Relaxed structures: CdSe/CdS on ZnTe(001)

Each layer is strained to the substrate's lattice, and an alloy is one quasirandom cell.

A superlattice of the two layers (Cd12S6Se6), relaxed in r2SCAN:
24
Lattice="4.3042 0 0 0 4.3042 0 0 0 34.954" pbc="T T T"
Cd 0 0 0.744
Se 2.152 0 2.278
Cd 2.152 2.152 3.815
Se 0 2.152 5.355
Cd 0 0 6.894
Se 2.152 0 8.432
Cd 2.152 2.152 9.97
Se 0 2.152 11.507
Cd 0 0 13.044
Se 2.152 0 14.579
Cd 2.152 2.152 16.115
Se 0 2.152 17.648
Cd 0 0 19.182
S 2.152 0 20.562
Cd 2.152 2.152 21.937
S 0 2.152 23.309
Cd 0 0 24.682
S 2.152 0 26.056
Cd 2.152 2.152 27.43
S 0 2.152 28.805
Cd 0 0 30.181
S 2.152 0 31.558
Cd 2.152 2.152 32.934
S 0 2.152 34.314
